Relaxed structures from a DFT study of a Ge dangling bond (backed by three Ge) near the interface of Al2O3 on Ge(001)

They can include metastable forms and reference structures, such as a clean host or a free molecule. Learned potentials proposed many of the starting structures, and made any amorphous part.

A reaction's end (Al52Ge96H5O90, charge +1), relaxed in r2SCAN:
243
Lattice="11.3521 0 0 0 11.3521 0 0.9681 0.4424 29.8057" pbc="T T T"
O 8.54 8.741 0.086
Ge 5.066 10.542 0.409
Ge 2.14 1.918 0.523
Ge 4.442 4.218 0.479
Ge 7.505 1.416 0.683
Ge 7.474 7.444 0.811
Ge 10.814 4.907 0.89
Ge 1.228 6.655 0.85
Ge 9.891 9.706 0.866
Ge 3.408 0.278 1.889
Ge 0.365 2.917 1.931
Ge 5.995 2.909 1.917
Ge 3.177 5.756 1.961
Ge 8.858 5.814 2.043
Ge 5.866 8.795 1.991
Ge 0.257 8.507 2.096
Ge 8.794 0.056 2.19
Ge 1.788 10.13 3.231
Ge 10.291 1.53 3.416
Ge 1.777 4.347 3.443
Ge 7.363 4.384 3.359
Ge 4.519 7.267 3.364
Ge 4.65 1.586 3.5
Ge 7.354 10.008 3.547
Ge 10.217 7.207 3.607
Ge 0.392 0.125 4.797
Ge 8.82 2.972 4.793
Ge 5.978 5.851 4.784
Ge 3.108 8.685 4.775
Ge 5.996 0.133 4.918
Ge 3.168 2.937 4.895
Ge 0.333 5.747 4.884
Ge 8.786 8.63 4.961
Ge 4.575 4.424 6.242
Ge 1.72 7.247 6.246
Ge 1.75 1.523 6.295
Ge 7.434 1.56 6.281
Ge 10.237 4.354 6.264
Ge 7.372 7.193 6.315
Ge 4.54 10.052 6.254
Ge 10.274 10.089 6.252
Ge 8.86 0.144 7.69
Ge 0.298 2.95 7.683
Ge 5.986 2.984 7.669
Ge 3.154 5.83 7.664
Ge 8.828 5.778 7.686
Ge 0.292 8.638 7.678
Ge 5.957 8.649 7.685
Ge 3.162 11.454 7.702
Ge 4.576 1.547 9.106
Ge 10.251 1.558 9.127
Ge 1.723 4.395 9.086
Ge 7.414 4.374 9.098
Ge 4.549 7.241 9.099
Ge 10.221 7.216 9.117
Ge 1.712 10.056 9.084
Ge 7.401 10.07 9.091
Ge 6.022 0.158 10.54
Ge 3.106 2.935 10.511
Ge 8.811 2.956 10.532
Ge 5.998 5.823 10.465
Ge 11.663 5.809 10.537
Ge 3.11 8.64 10.496
Ge 8.795 8.643 10.531
Ge 11.683 11.487 10.501
Ge 4.571 4.392 11.819
Ge 10.26 4.343 11.944
Ge 4.519 10.078 11.868
Ge 10.236 10.11 11.883
Ge 1.696 1.519 12.001
Ge 7.445 1.559 12.017
Ge 7.356 7.212 11.954
Ge 1.707 7.268 11.969
Ge 5.94 3.038 13.308
Ge 3.182 5.776 13.251
Ge 8.837 5.779 13.32
Ge 5.873 8.667 13.303
Ge 11.629 8.763 13.349
Ge 3.148 11.43 13.391
Ge 8.959 11.511 13.416
Ge 11.559 2.86 13.452
Ge 1.805 4.313 14.631
Ge 7.359 10.091 14.599
Ge 4.653 1.491 14.727
Ge 10.197 7.307 14.683
Ge 7.454 4.33 14.769
Ge 4.471 7.21 14.751
Ge 1.64 10.157 14.912
Ge 10.124 1.634 15.146
Ge 11.765 5.877 15.827
Ge 6.451 0.489 15.981
Ge 6.26 6.063 15.984
Ge 8.559 8.578 16.028
Ge 3.105 2.792 16.099
Ge 2.767 8.36 16.151
Ge 7.91 2.486 16.377
Ge 0.563 0.444 16.564
O 7.465 7.242 16.667
O 1.49 7.058 16.823
H 11.038 5.183 16.991
O 1.762 1.913 17.081
O 6.363 3.14 17.369
O 9.095 9.506 17.378
H 5.949 11.528 17.379
O 3.575 9.132 17.458
O 3.574 3.554 17.639
O 5.771 5.852 17.711
O 8.69 2.327 18.052
O 11.703 11.001 18.079
O 6.466 9.155 18.188
Al 5.234 4.23 18.39
Al 6.588 7.351 18.542
Al 1.827 3.148 18.567
Al 0.983 6.76 18.588
Al 4.772 9.179 18.683
O 1.673 5.088 18.806
Al 7.032 2.41 18.977
O 11.396 3.059 18.974
Al 8.337 9.373 18.985
O 5.761 1.273 19.212
O 1.263 8.33 19.187
O 10.74 6.21 19.327
O 8.127 7.577 19.387
Al 11.686 9.781 19.38
Al 9.853 2.222 19.529
O 5.046 7.678 19.568
O 6.591 3.952 19.726
O 4.35 4.779 19.821
O 10.05 9.166 19.833
O 4.439 10.393 19.923
Al 11.184 4.58 20.029
O 7.689 10.654 20.046
O 2.477 3.007 20.22
Al 6.005 11.291 20.218
O 8.091 1.885 20.342
Al 2.694 4.923 20.331
Al 9.772 7.436 20.324
O 10.248 0.697 20.545
O 9.749 3.741 20.674
O 1.342 10.7 20.692
Al 5.603 4.425 21.131
O 2.94 6.573 21.081
Al 3.079 10.476 21.084
O 1.044 4.963 21.283
Al 4.51 7.495 21.256
Al 8.535 11.665 21.341
Al 11.602 0.445 21.645
Al 8.386 3.122 21.599
O 5.635 6.123 21.697
O 11.155 7.38 21.719
O 8.759 6.975 21.815
Al 2.703 2.393 21.87
Al 1.382 6.612 21.926
O 3.426 0.653 22.02
O 3.497 8.99 22.001
O 6.239 11.517 21.995
O 4.542 3.303 22.058
O 6.223 8.51 22.113
O 0.945 1.9 22.323
O 7.237 4.203 22.344
Al 7.056 6.977 22.278
O 8.8 1.674 22.569
O 8.481 10.342 22.676
Al 4.884 0.6 23.066
Al 10.022 7.104 23.052
Al 6.74 9.872 23.103
O 11.247 10.895 23.15
O 2.553 3.256 23.501
O 1.707 6.702 23.591
Al 4.275 3.465 23.805
Al 3.834 9.064 23.755
O 7.374 6.432 23.95
O 5.092 10.377 23.88
Al 0.875 2.697 24.047
Al 9.737 10.254 23.967
Al 7.092 4.581 24.103
O 10.368 5.788 24.234
O 9.991 8.459 24.175
O 4.812 1.836 24.313
Al 8.849 1.834 24.279
O 10.278 2.894 24.439
O 4.409 7.602 24.408
O 5.28 4.771 24.535
Al 1.027 10.917 24.545
O 7.361 2.758 24.591
O 2.567 10.022 24.631
Al 12.116 5.922 24.724
O 7.12 9.114 24.835
O 9.011 11.572 25.005
O 1.299 1.237 25.052
O 0.854 4.242 25.204
Al 9.919 4.403 25.395
Al 4.864 6.331 25.445
Al 7.616 7.459 25.367
O 11.207 10.071 25.583
O 8.141 4.716 25.684
Al 10.704 8.258 25.927
Al 5.162 1.478 26.052
O 12.003 6.976 26.148
O 6.56 11.735 26.184
Al 7.289 3.244 26.345
Al 6.402 9.978 26.258
Al 3.225 10.154 26.348
O 9.025 7.633 26.401
O 3.705 0.589 26.454
O 6.312 6.873 26.471
Al 2.101 1.443 26.745
O 2.727 3.111 26.693
O 3.715 5.872 26.732
Al 8.374 11.681 26.742
O 5.638 2.983 26.833
O 8.483 2.148 26.96
Al 0.89 3.836 26.978
O 2.739 8.515 26.962
O 4.862 9.607 26.965
O 10.428 4.06 27.065
O 1.683 10.975 27.225
Al 2.116 6.847 27.278
O 7.892 9.961 27.326
Al 11.252 10.573 27.426
O 11.915 2.159 27.494
Al 3.431 4.353 27.65
O 10.694 8.908 27.648
O 9.965 11.737 27.594
Al 10.124 2.268 27.776
O 1.719 5.087 27.949
Al 8.963 8.666 27.92
H 10.392 5.77 28.35
Al 6.388 6.819 28.272
Al 3.898 8.634 28.402
H 10.59 6.39 28.735
O 6.272 5.18 28.874
O 7.986 7.473 28.896
H 5.576 10.507 28.864
O 2.605 1.358 29.001
O 2.55 7.344 28.973
Al 2.137 11.034 28.986
O 5.234 7.774 29.068
O 11.774 10.783 29.302
O 3.966 3.776 29.387
O 9.642 2.618 29.457
O 3.307 9.921 29.456
O 7.356 0.729 29.663

A reaction's end (Al52Ge96H5O90, charge +1), relaxed in r2SCAN:
243
Lattice="11.3521 0 0 0 11.3521 0 0.9681 0.4424 29.8057" pbc="T T T"
O 8.522 8.767 0.079
Ge 4.978 10.553 0.425
Ge 2.075 1.97 0.525
Ge 4.397 4.26 0.476
Ge 7.373 1.388 0.826
Ge 10.633 4.926 0.778
Ge 1.108 6.583 0.821
Ge 7.465 7.462 0.827
Ge 9.896 9.7 0.86
Ge 3.35 0.331 1.903
Ge 0.329 3.058 1.934
Ge 5.936 2.998 1.98
Ge 3.094 5.763 1.968
Ge 5.832 8.807 1.976
Ge 8.855 5.888 2.117
Ge 0.253 8.494 2.091
Ge 8.835 0.07 2.193
Ge 1.762 10.144 3.238
Ge 10.306 1.593 3.406
Ge 7.362 4.443 3.401
Ge 4.48 7.275 3.35
Ge 4.626 1.593 3.529
Ge 1.779 4.332 3.481
Ge 7.339 10.026 3.531
Ge 10.201 7.255 3.64
Ge 0.37 0.154 4.793
Ge 8.812 2.995 4.806
Ge 5.941 5.878 4.802
Ge 3.091 8.701 4.777
Ge 5.998 0.145 4.924
Ge 3.167 2.965 4.926
Ge 0.328 5.768 4.885
Ge 8.777 8.677 4.976
Ge 1.738 1.539 6.304
Ge 7.427 1.582 6.29
Ge 4.571 4.444 6.272
Ge 10.23 4.382 6.271
Ge 7.354 7.227 6.315
Ge 1.708 7.264 6.254
Ge 4.529 10.068 6.255
Ge 10.258 10.127 6.265
Ge 3.15 0.119 7.704
Ge 8.848 0.174 7.706
Ge 0.287 2.97 7.688
Ge 5.986 3.008 7.683
Ge 8.815 5.805 7.685
Ge 3.138 5.85 7.677
Ge 0.282 8.664 7.679
Ge 5.942 8.672 7.694
Ge 4.57 1.563 9.108
Ge 10.246 1.579 9.137
Ge 1.713 4.412 9.095
Ge 7.418 4.393 9.106
Ge 10.215 7.237 9.118
Ge 4.542 7.256 9.106
Ge 1.71 10.068 9.089
Ge 7.393 10.089 9.099
Ge 6.014 0.176 10.545
Ge 3.099 2.949 10.513
Ge 8.811 2.978 10.542
Ge 5.995 5.837 10.467
Ge 11.655 5.826 10.541
Ge 3.104 8.654 10.502
Ge 8.789 8.659 10.533
Ge 11.681 11.502 10.503
Ge 4.568 4.404 11.818
Ge 4.516 10.09 11.871
Ge 10.234 10.124 11.884
Ge 1.693 1.531 12.005
Ge 7.442 1.573 12.018
Ge 10.258 4.359 11.952
Ge 7.354 7.224 11.956
Ge 1.704 7.282 11.973
Ge 5.937 3.051 13.305
Ge 3.18 5.786 13.25
Ge 8.832 5.79 13.322
Ge 5.873 8.679 13.301
Ge 11.627 8.774 13.349
Ge 3.146 11.441 13.391
Ge 8.956 11.522 13.415
Ge 11.559 2.873 13.455
Ge 1.809 4.32 14.633
Ge 7.36 10.097 14.6
Ge 4.657 1.499 14.721
Ge 4.476 7.217 14.749
Ge 10.198 7.313 14.682
Ge 7.454 4.333 14.769
Ge 1.644 10.162 14.913
Ge 10.13 1.635 15.146
Ge 11.769 5.885 15.825
Ge 6.456 0.5 15.976
Ge 6.262 6.065 15.979
Ge 8.562 8.581 16.024
Ge 3.113 2.796 16.093
Ge 2.776 8.366 16.148
Ge 7.933 2.483 16.363
Ge 0.57 0.444 16.56
O 7.469 7.243 16.667
O 1.497 7.063 16.821
H 11.043 5.193 16.992
O 1.774 1.91 17.076
O 6.373 3.138 17.368
O 9.107 9.503 17.376
H 5.951 11.533 17.372
O 3.582 9.132 17.459
O 3.582 3.551 17.638
O 5.778 5.85 17.709
O 8.704 2.328 18.044
O 11.712 11.002 18.078
O 6.479 9.155 18.188
Al 5.247 4.225 18.384
Al 6.602 7.347 18.533
Al 1.844 3.141 18.56
Al 0.995 6.76 18.583
Al 4.785 9.176 18.678
O 1.682 5.085 18.806
Al 7.045 2.408 18.966
O 11.413 3.054 18.967
Al 8.347 9.368 18.979
O 5.77 1.277 19.219
O 1.275 8.326 19.19
O 10.753 6.209 19.325
O 8.139 7.573 19.385
Al 11.697 9.778 19.373
Al 9.87 2.217 19.515
O 5.06 7.675 19.564
O 6.611 3.949 19.727
O 4.364 4.772 19.818
O 10.062 9.163 19.832
O 4.454 10.39 19.92
Al 11.203 4.576 20.018
O 7.702 10.65 20.042
O 2.49 3.002 20.217
Al 6.018 11.289 20.213
O 8.108 1.877 20.328
Al 2.707 4.918 20.325
Al 9.784 7.433 20.318
O 10.266 0.691 20.539
O 9.766 3.736 20.663
O 1.356 10.694 20.689
Al 5.617 4.421 21.124
O 2.955 6.567 21.077
Al 3.093 10.469 21.078
Al 4.524 7.488 21.249
O 1.057 4.957 21.281
Al 8.555 11.66 21.325
Al 11.618 0.435 21.64
Al 8.398 3.119 21.577
O 5.649 6.117 21.697
O 11.171 7.377 21.72
O 8.774 6.97 21.812
Al 2.721 2.387 21.864
Al 1.397 6.606 21.921
O 3.439 0.645 22.017
O 3.512 8.983 21.997
O 6.251 11.508 21.993
O 4.558 3.295 22.056
O 6.24 8.505 22.109
O 0.96 1.89 22.322
O 7.26 4.201 22.335
Al 7.071 6.972 22.273
O 8.817 1.671 22.552
O 8.497 10.338 22.666
Al 10.037 7.097 23.046
Al 4.896 0.591 23.061
Al 6.755 9.87 23.094
O 11.264 10.882 23.149
O 2.569 3.247 23.501
O 1.727 6.69 23.587
Al 3.854 9.055 23.749
Al 4.294 3.457 23.802
O 7.395 6.427 23.948
O 5.108 10.37 23.88
Al 0.895 2.677 24.038
Al 9.75 10.239 23.955
Al 7.114 4.576 24.088
O 10.381 5.777 24.227
O 10.003 8.448 24.177
O 4.823 1.825 24.31
Al 8.856 1.817 24.259
O 4.439 7.596 24.4
O 10.29 2.863 24.452
O 5.309 4.76 24.527
Al 1.045 10.896 24.543
O 7.369 2.741 24.57
O 2.584 10.002 24.634
Al 12.13 5.916 24.718
O 7.145 9.11 24.83
O 1.317 1.217 25.048
O 9.028 11.559 24.996
O 0.844 4.228 25.193
Al 9.947 4.39 25.383
Al 4.909 6.33 25.434
Al 7.649 7.458 25.363
O 11.225 10.059 25.592
O 8.166 4.691 25.672
Al 10.723 8.247 25.935
Al 5.173 1.46 26.044
O 12.018 6.964 26.145
O 6.573 11.716 26.177
Al 7.294 3.226 26.314
Al 6.412 9.956 26.256
O 9.05 7.625 26.409
Al 3.246 10.126 26.353
O 3.728 0.561 26.451
O 6.352 6.869 26.47
Al 2.134 1.417 26.732
O 2.756 3.082 26.657
O 3.778 5.865 26.721
Al 8.377 11.652 26.721
O 5.65 2.97 26.823
O 8.487 2.125 26.936
Al 0.929 3.822 26.959
O 2.757 8.494 26.964
O 4.88 9.585 26.967
O 10.439 4.012 27.067
O 1.705 10.961 27.229
Al 2.148 6.821 27.269
O 7.911 9.95 27.323
Al 11.278 10.554 27.432
O 11.945 2.14 27.48
Al 10.163 2.219 27.634
Al 3.475 4.332 27.604
O 9.982 11.734 27.585
O 10.714 8.896 27.66
O 1.779 5.072 27.871
Al 8.983 8.654 27.936
Al 6.412 6.811 28.273
Al 3.897 8.605 28.423
H 5.561 10.554 28.845
O 6.308 5.175 28.898
O 8.016 7.451 28.902
O 2.614 1.361 29.004
O 2.558 7.318 28.973
Al 2.153 11.035 28.995
O 5.255 7.763 29.068
H 11.032 5.091 29.199
O 11.781 10.793 29.297
O 9.525 2.661 29.389
H 9.389 3.619 29.375
O 3.976 3.777 29.358
O 3.316 9.911 29.456
O 7.305 0.752 29.704

A reaction's end (Al52Ge96H5O90, charge +1), relaxed in r2SCAN:
243
Lattice="11.3521 0 0 0 11.3521 0 0.9681 0.4424 29.8057" pbc="T T T"
O 8.491 8.678 0.047
Ge 5.01 10.571 0.436
Ge 2.035 1.876 0.535
Ge 4.331 4.209 0.482
Ge 7.482 1.418 0.69
Ge 1.061 6.535 0.792
Ge 7.421 7.392 0.82
Ge 10.565 4.857 0.865
Ge 9.837 9.665 0.861
Ge 3.33 0.278 1.916
Ge 6 2.967 1.895
Ge 0.297 2.983 1.952
Ge 3.039 5.728 1.969
Ge 5.816 8.779 1.966
Ge 0.218 8.458 2.067
Ge 8.751 0.034 2.184
Ge 8.816 5.867 2.172
Ge 1.74 10.095 3.235
Ge 4.456 7.239 3.334
Ge 10.264 1.514 3.401
Ge 7.327 4.398 3.41
Ge 4.624 1.611 3.473
Ge 1.748 4.279 3.485
Ge 7.316 9.979 3.542
Ge 10.187 7.243 3.652
Ge 0.352 0.112 4.793
Ge 8.793 2.95 4.797
Ge 5.916 5.847 4.8
Ge 3.07 8.661 4.771
Ge 5.968 0.134 4.891
Ge 3.165 2.937 4.917
Ge 0.305 5.735 4.883
Ge 8.759 8.653 4.993
Ge 4.508 10.051 6.234
Ge 1.727 1.509 6.289
Ge 7.402 1.548 6.281
Ge 10.206 4.346 6.263
Ge 4.55 4.42 6.275
Ge 1.691 7.229 6.252
Ge 7.335 7.194 6.314
Ge 10.243 10.1 6.275
Ge 8.829 0.151 7.705
Ge 0.276 2.943 7.676
Ge 5.97 2.981 7.677
Ge 3.121 5.825 7.68
Ge 8.797 5.773 7.681
Ge 0.268 8.634 7.679
Ge 5.926 8.656 7.679
Ge 3.133 11.445 7.696
Ge 4.554 1.538 9.102
Ge 10.232 1.558 9.129
Ge 1.695 4.386 9.092
Ge 7.401 4.366 9.104
Ge 4.527 7.24 9.097
Ge 10.199 7.208 9.114
Ge 1.695 10.044 9.086
Ge 7.376 10.065 9.095
Ge 6 0.156 10.541
Ge 3.085 2.926 10.508
Ge 8.801 2.957 10.538
Ge 5.981 5.821 10.459
Ge 11.641 5.803 10.539
Ge 3.092 8.636 10.499
Ge 8.775 8.636 10.528
Ge 11.666 11.482 10.497
Ge 4.554 4.387 11.811
Ge 10.245 4.34 11.95
Ge 4.504 10.072 11.87
Ge 10.221 10.104 11.879
Ge 1.679 1.512 12.001
Ge 7.431 1.554 12.013
Ge 7.341 7.205 11.952
Ge 1.692 7.264 11.968
Ge 3.169 5.771 13.245
Ge 5.93 3.039 13.298
Ge 8.82 5.774 13.319
Ge 5.865 8.664 13.298
Ge 11.617 8.76 13.345
Ge 3.135 11.426 13.387
Ge 8.944 11.503 13.409
Ge 11.547 2.858 13.452
Ge 1.797 4.308 14.629
Ge 7.349 10.084 14.602
Ge 4.649 1.488 14.713
Ge 4.469 7.201 14.743
Ge 10.188 7.299 14.676
Ge 7.446 4.318 14.768
Ge 1.636 10.149 14.911
Ge 10.122 1.613 15.14
Ge 11.76 5.875 15.822
Ge 6.447 0.493 15.972
Ge 6.258 6.056 15.976
Ge 8.56 8.573 16.023
Ge 3.107 2.787 16.085
Ge 2.774 8.355 16.141
Ge 7.94 2.466 16.356
Ge 0.563 0.432 16.559
O 7.463 7.236 16.671
O 1.489 7.059 16.815
H 11.037 5.186 16.992
O 1.767 1.902 17.072
O 6.374 3.134 17.371
O 9.113 9.486 17.379
H 5.936 11.519 17.363
O 3.584 9.115 17.457
O 3.579 3.544 17.63
O 5.773 5.845 17.707
O 8.705 2.319 18.044
O 11.704 11.005 18.087
O 6.484 9.155 18.192
Al 5.246 4.218 18.371
Al 1.838 3.133 18.547
Al 6.608 7.342 18.526
Al 0.991 6.759 18.574
Al 4.788 9.17 18.672
O 1.678 5.08 18.79
Al 7.047 2.407 18.963
O 11.41 3.046 18.968
Al 8.35 9.364 18.982
O 5.772 1.278 19.223
O 1.271 8.324 19.188
O 10.753 6.208 19.327
O 8.138 7.568 19.392
Al 11.693 9.775 19.375
Al 9.867 2.211 19.518
O 5.068 7.673 19.566
O 6.627 3.953 19.73
O 4.368 4.769 19.808
O 10.062 9.158 19.84
O 4.455 10.384 19.917
Al 11.198 4.572 20.01
O 7.709 10.646 20.048
O 2.493 2.998 20.203
Al 6.025 11.281 20.202
O 8.108 1.876 20.329
Al 2.706 4.916 20.302
Al 9.784 7.428 20.322
O 10.263 0.696 20.562
O 9.76 3.739 20.66
O 1.352 10.692 20.696
O 2.95 6.57 21.048
Al 5.62 4.431 21.108
Al 3.091 10.466 21.07
Al 4.513 7.488 21.242
O 1.061 4.947 21.264
Al 8.547 11.667 21.339
Al 8.388 3.129 21.57
Al 11.62 0.438 21.653
O 5.643 6.122 21.703
O 11.174 7.37 21.73
Al 2.714 2.382 21.847
O 8.777 6.967 21.82
Al 1.399 6.592 21.906
O 3.442 0.648 22.002
O 4.582 3.286 22.03
O 3.512 8.987 22.001
O 6.263 11.511 21.983
O 6.247 8.514 22.128
O 0.97 1.892 22.332
Al 7.071 6.979 22.272
O 7.26 4.204 22.356
O 8.787 1.689 22.563
O 8.505 10.356 22.691
Al 4.902 0.6 23.031
Al 10.038 7.102 23.056
Al 6.763 9.88 23.108
O 11.278 10.921 23.181
O 2.592 3.243 23.481
O 1.771 6.638 23.56
Al 4.307 3.467 23.757
Al 3.845 9.081 23.755
O 5.107 10.394 23.876
O 7.388 6.435 23.95
Al 9.767 10.267 23.983
Al 0.921 2.687 24.052
Al 7.11 4.593 24.1
O 10.397 5.78 24.241
O 9.997 8.464 24.174
O 4.84 1.837 24.29
Al 8.863 1.836 24.266
O 10.291 2.895 24.438
O 4.396 7.612 24.416
O 5.294 4.758 24.54
O 7.357 2.743 24.621
Al 1.058 10.958 24.589
Al 12.153 5.917 24.707
O 2.592 10.04 24.655
O 7.127 9.127 24.852
O 9.017 11.588 25.016
O 1.354 1.273 25.115
O 0.928 4.227 25.186
Al 9.944 4.398 25.394
Al 4.838 6.33 25.432
Al 7.62 7.469 25.364
O 11.212 10.089 25.587
O 8.154 4.712 25.69
Al 10.713 8.265 25.915
Al 5.184 1.432 25.992
O 12.064 7.051 26.066
O 6.588 0.399 26.209
Al 7.327 3.246 26.341
Al 6.436 9.982 26.294
O 6.297 6.863 26.443
O 9.03 7.617 26.402
Al 3.261 10.156 26.371
O 3.736 0.613 26.477
O 3.727 5.741 26.728
O 5.585 3.028 26.808
Al 8.407 11.684 26.764
Al 2.171 1.459 26.896
O 2.803 3.191 26.906
Al 0.995 3.798 26.94
O 8.459 2.153 27.029
O 10.475 4.022 27.035
O 2.829 8.492 26.957
O 4.895 9.643 26.994
Al 2.206 6.85 27.212
O 1.715 10.936 27.243
O 7.926 9.954 27.345
Al 11.263 10.558 27.432
O 11.962 2.17 27.539
Al 4.222 4.088 27.523
O 10.006 0.409 27.573
O 10.699 8.889 27.639
Al 10.157 2.283 27.792
O 1.357 5.302 27.837
Al 8.97 8.618 27.953
H 11.832 5.572 28.146
Al 6.338 6.786 28.235
Al 3.904 8.604 28.46
O 5.811 5.106 28.607
O 7.974 7.339 28.883
H 5.526 10.551 28.883
O 2.61 1.282 28.976
O 2.582 7.27 28.953
Al 2.114 10.965 29.022
O 5.283 7.795 29.088
O 11.745 10.747 29.3
O 4.019 3.602 29.415
H 10.837 4.949 29.358
O 9.64 2.593 29.464
O 3.281 9.863 29.506
O 7.296 0.765 29.667
